Relaxed surfaces of Sc37S7Si30 (Immm)

Miller indices refer to the conventional cell with roughly a = 3.7 Å, b = 3.9 Å, c = 185.5 Å. A slab's termination, or an adsorbate's site, needn't be the most stable one. Unless it was free, the lattice is the bulk crystal's, which may come from another functional.

A (105) slab (21 S, 111 Sc and 90 Si atoms), relaxed in r2SCAN with the first 89 atoms held:
222
Lattice="3.9474 0 0 -1.9737 93.2358 0 0 0 26.6368" pbc="T T F"
Si 1.974 14.779 11.18
Sc 1.974 52.005 11.174
Si 1.974 89.605 11.204
Sc 1.974 34.853 11.322
Si 1.974 72.047 11.312
Sc 0 16.991 11.399
Si 0 54.176 11.388
Sc 1.974 92.513 11.492
Si 1.974 37.614 11.595
Sc 1.974 74.799 11.584
Si 0 19.743 11.672
Sc 0 56.937 11.662
Si 0 2.185 11.779
Sc 0 39.785 11.81
Si 0 77.011 11.803
Sc 1.974 21.84 11.879
Si 1.974 59.141 11.88
Sc 1.974 4.4 11.998
S 1.974 24.318 12.124
Si 0 42.545 12.083
Sc 0 79.917 12.09
Sc 1.974 62.06 12.168
Si 1.974 7.153 12.271
Sc 1.974 44.717 12.297
Sc 1.974 26.919 12.381
Si 1.974 64.69 12.429
Si 0 82.826 12.378
Sc 0 9.239 12.477
S 1.974 29.521 12.639
Si 1.974 47.478 12.571
Sc 1.974 85.041 12.597
S 0 11.691 12.72
Sc 1.974 67.32 12.689
Sc 0 49.647 12.785
Sc 1.974 31.999 12.884
Si 1.974 87.794 12.869
Sc 0 14.143 12.962
Si 1.974 70.239 12.978
Si 0 34.097 13.092
Si 0 52.408 13.058
Sc 0 89.88 13.076
Si 1.974 16.23 13.169
Sc 0 72.443 13.196
Sc 1.974 54.574 13.273
S 0 92.332 13.318
Sc 1.974 18.986 13.441
Sc 0 36.855 13.364
Si 1.974 57.331 13.545
Si 0 75.199 13.468
Sc 1.974 1.548 13.561
Si 1.974 39.02 13.579
Si 0 21.19 13.659
Sc 1.974 77.286 13.675
Si 0 3.635 13.767
Sc 0 59.43 13.753
Sc 0 24.109 13.948
Sc 1.974 41.781 13.852
S 1.974 79.738 13.917
Sc 0 6.388 14.04
S 0 61.908 13.998
Si 0 43.951 14.066
Si 0 26.739 14.208
Sc 1.974 82.19 14.16
Si 1.974 8.602 14.259
Sc 0 46.711 14.339
Sc 0 64.509 14.255
Si 0 84.276 14.366
Sc 1.974 11.512 14.547
Sc 0 29.369 14.468
S 0 67.11 14.513
Si 1.974 48.884 14.554
Sc 0 87.029 14.638
Si 1.974 14.418 14.834
Si 0 32.287 14.757
Sc 1.974 51.644 14.827
Sc 0 69.588 14.758
Si 1.974 89.244 14.858
Sc 1.974 34.492 14.975
Si 0 53.814 15.042
Si 1.974 71.685 14.965
Sc 0 16.629 15.053
Sc 1.974 92.152 15.145
Si 1.974 37.253 15.248
Sc 1.974 74.438 15.238
Si 0 19.382 15.325
Sc 0 56.576 15.315
Si 0 1.823 15.433
Sc 0 39.424 15.463
Si 0 76.65 15.456
Si 0 33.506 7.304
Si 1.974 15.593 7.416
Sc 1.974 35.336 7.675
Sc 0 17.426 7.766
Si 1.974 38.236 7.84
Si 0 20.323 7.942
Si 0 2.753 8.056
Sc 0 0 8.215
Sc 1.974 22.195 8.209
Sc 0 40.177 8.174
Sc 1.974 4.736 8.348
Si 0 43.122 8.326
Si 1.974 7.651 8.538
S 1.974 24.707 8.46
Si 1.974 65.329 8.52
Sc 1.974 45.075 8.651
Si 0 83.402 8.656
Sc 0 9.515 8.784
Si 1.974 48.039 8.812
Sc 0 80.654 8.815
Sc 1.974 27.259 8.946
Sc 1.974 62.836 8.863
S 1.974 29.822 8.977
Sc 1.974 32.367 8.982
Sc 1.974 85.392 8.967
S 0 11.986 9.123
Sc 0 14.506 9.122
Sc 0 50.001 9.149
Si 1.974 88.309 9.164
Sc 1.974 67.847 9.315
Si 1.974 70.818 9.255
Si 0 34.495 9.422
Si 0 52.948 9.351
Sc 0 90.185 9.383
Si 1.974 16.613 9.52
Sc 0 72.793 9.575
Sc 0 37.291 9.67
Sc 1.974 54.886 9.656
S 0 92.695 9.688
Sc 1.974 19.395 9.759
Si 0 75.696 9.788
Sc 1.974 1.968 9.924
Si 1.974 39.39 9.894
Si 1.974 57.829 9.855
Si 0 21.548 9.979
Sc 1.974 77.573 9.988
Si 0 4.017 10.081
Sc 0 59.687 10.087
Sc 0 24.463 10.22
Sc 1.974 42.189 10.151
Sc 0 6.754 10.346
S 0 62.252 10.32
S 1.974 80.094 10.283
Si 0 44.302 10.373
Sc 1.974 82.614 10.523
Si 1.974 8.92 10.568
Si 0 27.101 10.558
Sc 0 47.106 10.636
Sc 0 64.978 10.578
Sc 0 29.774 10.715
Si 0 84.662 10.686
Sc 1.974 11.879 10.839
Si 1.974 49.218 10.859
S 0 67.529 10.896
Sc 0 87.418 10.933
Si 0 32.663 11.028
Sc 0 70.026 11.075
Sc 1.974 21.403 15.562
Si 1.974 58.766 15.609
Sc 1.974 4.022 15.686
S 1.974 23.9 15.741
Si 0 42.211 15.778
Sc 0 79.544 15.794
Sc 1.974 61.654 15.922
Si 1.974 6.763 15.954
Sc 1.974 44.323 16.001
Sc 0 8.817 16.116
Sc 1.974 26.451 16.059
Si 1.974 64.327 16.079
Si 0 82.488 16.056
S 1.974 29.177 16.317
Si 1.974 47.127 16.264
Sc 1.974 84.656 16.263
S 0 11.334 16.354
Sc 1.974 66.965 16.416
Sc 0 49.24 16.485
Si 1.974 87.422 16.517
Sc 0 13.854 16.649
Sc 1.974 31.741 16.55
Si 0 52.039 16.743
Si 1.974 69.88 16.658
Si 1.974 15.733 16.849
Si 0 33.6 16.781
Sc 0 72.032 16.878
Sc 0 89.527 16.909
S 0 92.034 16.884
Sc 0 36.542 16.981
Sc 1.974 54.138 16.966
Sc 1.974 18.636 17.062
Si 0 74.813 17.116
Sc 1.974 1.258 17.234
Si 1.974 56.933 17.215
Sc 0 23.582 17.322
Si 1.974 38.481 17.286
Si 0 20.611 17.382
Si 0 3.11 17.473
Sc 1.974 41.427 17.488
Sc 1.974 76.915 17.514
S 1.974 79.429 17.512
Sc 0 6.035 17.681
Sc 0 59.061 17.655
S 0 61.607 17.659
Sc 0 64.169 17.691
Sc 1.974 10.775 17.822
Sc 0 28.593 17.773
Si 0 43.389 17.825
Sc 1.974 81.893 17.838
Si 1.974 8.023 17.981
Sc 0 46.353 17.986
Si 0 26.1 18.117
Si 0 83.745 18.083
S 0 66.72 18.176
Si 1.974 48.307 18.311
Sc 0 86.616 18.277
Sc 0 69.232 18.428
Sc 1.974 51.251 18.463
Si 1.974 88.447 18.62
Si 1.974 71.103 18.695
Si 0 53.193 18.797
Sc 1.974 73.999 18.871
Sc 0 56.093 18.962
Si 0 75.83 19.222
Si 1.974 57.923 19.333
